Relaxed structures from a DFT study of the reaction Cl* + H* → HCl(g) (recombinative desorption) at two neighbouring rebonded atoms at a step's foot (Ge-Cl and Ge-H) on otherwise H-covered Si(001)-2×1 with rebonded SB steps

They can include metastable forms and reference structures, such as a clean host or a free molecule. Learned potentials proposed many of the starting structures, and made any amorphous part.

A slab (ClGe2H91Si202), relaxed in r2SCAN+rVV10 with the first 128 atoms held:
296
Lattice="15.3748 0 0 0 30.7495 0 0 0 22.5" pbc="T T F"
H 1.922 0.789 6
H 5.766 0.789 6
H 9.609 0.789 6
H 13.453 0.789 6
H 1.922 3.055 6
H 5.766 3.055 6
H 9.609 3.055 6
H 13.453 3.055 6
H 1.922 4.633 6
H 5.766 4.633 6
H 9.609 4.633 6
H 13.453 4.633 6
H 1.922 6.899 6
H 5.766 6.899 6
H 9.609 6.899 6
H 13.453 6.899 6
H 1.922 8.476 6
H 5.766 8.476 6
H 9.609 8.476 6
H 13.453 8.476 6
H 1.922 10.742 6
H 5.766 10.742 6
H 9.609 10.742 6
H 13.453 10.742 6
H 1.922 12.32 6
H 5.766 12.32 6
H 9.609 12.32 6
H 13.453 12.32 6
H 1.922 14.586 6
H 5.766 14.586 6
H 9.609 14.586 6
H 13.453 14.586 6
H 1.922 16.164 6
H 5.766 16.164 6
H 9.609 16.164 6
H 13.453 16.164 6
H 1.922 18.43 6
H 5.766 18.43 6
H 9.609 18.43 6
H 13.453 18.43 6
H 1.922 20.007 6
H 5.766 20.007 6
H 9.609 20.007 6
H 13.453 20.007 6
H 1.922 22.273 6
H 5.766 22.273 6
H 9.609 22.273 6
H 13.453 22.273 6
H 1.922 23.851 6
H 5.766 23.851 6
H 9.609 23.851 6
H 13.453 23.851 6
H 1.922 26.117 6
H 5.766 26.117 6
H 9.609 26.117 6
H 13.453 26.117 6
H 1.922 27.695 6
H 5.766 27.695 6
H 9.609 27.695 6
H 13.453 27.695 6
H 1.922 29.961 6
H 5.766 29.961 6
H 9.609 29.961 6
H 13.453 29.961 6
Si 1.922 1.922 6.968
Si 5.766 1.922 6.968
Si 9.609 1.922 6.968
Si 13.453 1.922 6.968
Si 1.922 5.766 6.968
Si 5.766 5.766 6.968
Si 9.609 5.766 6.968
Si 13.453 5.766 6.968
Si 1.922 9.609 6.968
Si 5.766 9.609 6.968
Si 9.609 9.609 6.968
Si 13.453 9.609 6.968
Si 1.922 13.453 6.968
Si 5.766 13.453 6.968
Si 9.609 13.453 6.968
Si 13.453 13.453 6.968
Si 1.922 17.297 6.968
Si 5.766 17.297 6.968
Si 9.609 17.297 6.968
Si 13.453 17.297 6.968
Si 1.922 21.14 6.968
Si 5.766 21.14 6.968
Si 9.609 21.14 6.968
Si 13.453 21.14 6.968
Si 1.922 24.984 6.968
Si 5.766 24.984 6.968
Si 9.609 24.984 6.968
Si 13.453 24.984 6.968
Si 1.922 28.828 6.968
Si 5.766 28.828 6.968
Si 9.609 28.828 6.968
Si 13.453 28.828 6.968
Si 0 1.922 8.327
Si 3.844 1.922 8.327
Si 7.687 1.922 8.327
Si 11.531 1.922 8.327
Si 0 5.766 8.327
Si 3.844 5.766 8.327
Si 7.687 5.766 8.327
Si 11.531 5.766 8.327
Si 0 9.609 8.327
Si 3.844 9.609 8.327
Si 7.687 9.609 8.327
Si 11.531 9.609 8.327
Si 0 13.453 8.327
Si 3.844 13.453 8.327
Si 7.687 13.453 8.327
Si 11.531 13.453 8.327
Si 0 17.297 8.327
Si 3.844 17.297 8.327
Si 7.687 17.297 8.327
Si 11.531 17.297 8.327
Si 0 21.14 8.327
Si 3.844 21.14 8.327
Si 7.687 21.14 8.327
Si 11.531 21.14 8.327
Si 0 24.984 8.327
Si 3.844 24.984 8.327
Si 7.687 24.984 8.327
Si 11.531 24.984 8.327
Si 0 28.828 8.327
Si 3.844 28.828 8.327
Si 7.687 28.828 8.327
Si 11.531 28.828 8.327
Si 0 3.843 9.63
Si 3.844 3.843 9.63
Si 7.687 3.843 9.63
Si 11.531 3.843 9.63
Si 3.864 11.528 9.616
Si 7.669 11.526 9.619
Si 11.551 11.527 9.619
Si 15.354 11.528 9.616
Si 3.863 26.911 9.615
Si 7.668 26.911 9.615
Si 11.551 26.911 9.615
Si 15.355 26.911 9.615
Si 3.868 15.381 9.669
Si 7.662 15.381 9.67
Si 11.557 15.381 9.669
Si 15.35 15.381 9.669
Si 3.876 19.219 9.711
Si 7.654 19.219 9.71
Si 11.565 19.219 9.71
Si 15.342 19.219 9.71
Si 3.868 23.057 9.669
Si 7.662 23.057 9.668
Si 11.556 23.057 9.668
Si 15.35 23.057 9.668
Si 0 7.716 9.792
Si 3.841 7.714 9.79
Si 7.683 7.717 9.792
Si 11.538 7.715 9.792
Si 3.846 30.719 9.794
Si 7.685 30.719 9.794
Si 11.533 30.719 9.794
Si 15.373 30.719 9.794
Si 1.922 3.843 10.944
Si 5.765 3.841 10.945
Si 9.609 3.84 10.944
Si 13.453 3.842 10.944
Si 1.922 11.498 10.868
Si 9.609 11.497 10.878
Si 1.922 26.94 10.869
Si 9.609 26.941 10.868
Si 5.766 11.58 10.962
Si 13.454 11.579 10.962
Si 1.922 15.382 10.953
Si 9.61 15.382 10.954
Si 1.922 19.219 11.006
Si 9.61 19.221 11.005
Si 1.922 23.056 10.953
Si 9.609 23.058 10.951
Si 5.765 26.858 10.957
Si 13.453 26.858 10.957
Si 5.764 15.43 11.073
Si 13.454 15.428 11.074
Si 5.765 23.01 11.072
Si 13.453 23.01 11.072
Si 9.612 7.739 11.225
Si 1.921 7.755 11.234
Si 5.758 7.763 11.238
Si 13.458 7.772 11.244
Si 5.765 19.22 11.174
Si 13.454 19.22 11.173
Si 1.922 30.679 11.234
Si 5.765 30.659 11.245
Si 9.609 30.679 11.234
Si 13.453 30.659 11.244
Si 1.921 13.394 12.161
Si 9.609 13.4 12.173
Si 1.922 25.044 12.161
Si 9.609 25.045 12.16
Si 5.761 13.475 12.344
Si 13.453 13.472 12.343
Si 1.922 17.27 12.304
Si 9.61 17.274 12.303
Si 1.922 21.168 12.304
Si 9.61 21.171 12.303
Si 5.766 24.968 12.338
Si 13.453 24.967 12.338
Si 1.922 2.009 12.428
Si 5.766 2.002 12.427
Si 9.609 2.008 12.43
Si 13.453 2.002 12.426
Si 1.922 5.675 12.43
Si 5.765 5.678 12.429
Si 9.609 5.67 12.431
Si 13.453 5.68 12.427
Si 1.921 9.848 12.522
Si 9.633 9.821 12.505
Si 5.711 9.858 12.542
Si 1.922 28.588 12.525
Si 9.609 28.589 12.524
Si 13.483 9.872 12.553
Si 5.765 17.276 12.557
Si 13.454 17.275 12.555
Si 5.765 21.167 12.556
Si 13.454 21.167 12.555
Si 5.765 28.558 12.559
Si 13.453 28.558 12.559
Si -0.001 2.637 13.642
Si 3.845 2.636 13.642
Si 7.686 2.638 13.643
Si 11.533 2.636 13.642
Si -0.001 5.047 13.643
Si 3.844 5.047 13.644
Si 7.685 5.05 13.647
Si 11.533 5.047 13.644
Si 0.064 13.134 13.569
Si 3.777 13.134 13.572
Si 7.747 13.195 13.58
Si 11.469 13.165 13.58
Si 0.063 25.304 13.567
Si 3.781 25.304 13.567
Si 7.75 25.307 13.566
Si 11.469 25.306 13.566
Si 0.035 10.634 13.737
Si 3.803 10.635 13.744
Ge 7.698 10.638 13.716
Si 0.024 27.803 13.736
Si 3.82 27.803 13.736
Si 7.711 27.804 13.736
Si 11.507 27.804 13.736
Ge 11.523 10.623 13.784
Si 0.116 17.182 13.804
Si 3.728 17.182 13.805
Si 7.804 17.2 13.804
Si 11.417 17.195 13.804
Si 0.116 21.257 13.804
Si 3.728 21.257 13.804
Si 7.803 21.265 13.802
Si 11.416 21.264 13.802
Si 0.711 15.068 14.902
Si 3.131 15.069 14.904
Si 8.404 15.106 14.92
Si 10.824 15.094 14.914
Si 0.712 23.371 14.901
Si 3.132 23.371 14.901
Si 8.4 23.376 14.901
Si 10.82 23.375 14.9
H 0 2.11 15.039
H 3.843 2.108 15.039
H 7.686 2.109 15.039
H 11.533 2.109 15.039
H -0.001 5.574 15.04
H 3.843 5.574 15.041
H 7.687 5.577 15.043
H 11.532 5.574 15.04
Si 0.715 19.22 14.981
Si 3.129 19.22 14.981
Si 8.403 19.233 14.981
Si 10.818 19.231 14.981
H 0.049 10.14 15.145
H 3.795 10.136 15.149
H 0.039 28.294 15.146
H 3.804 28.294 15.146
H 7.727 28.295 15.145
H 11.492 28.295 15.145
H 11.499 10.104 15.229
Cl 7.727 9.871 15.772
H 0.225 15.069 16.315
H 3.617 15.069 16.316
H 7.91 15.101 16.329
H 11.314 15.096 16.324
H 0.227 23.37 16.313
H 3.617 23.37 16.314
H 7.914 23.373 16.313
H 11.306 23.373 16.313
H 0.221 19.22 16.39
H 3.623 19.219 16.391
H 7.908 19.228 16.39
H 11.313 19.227 16.39
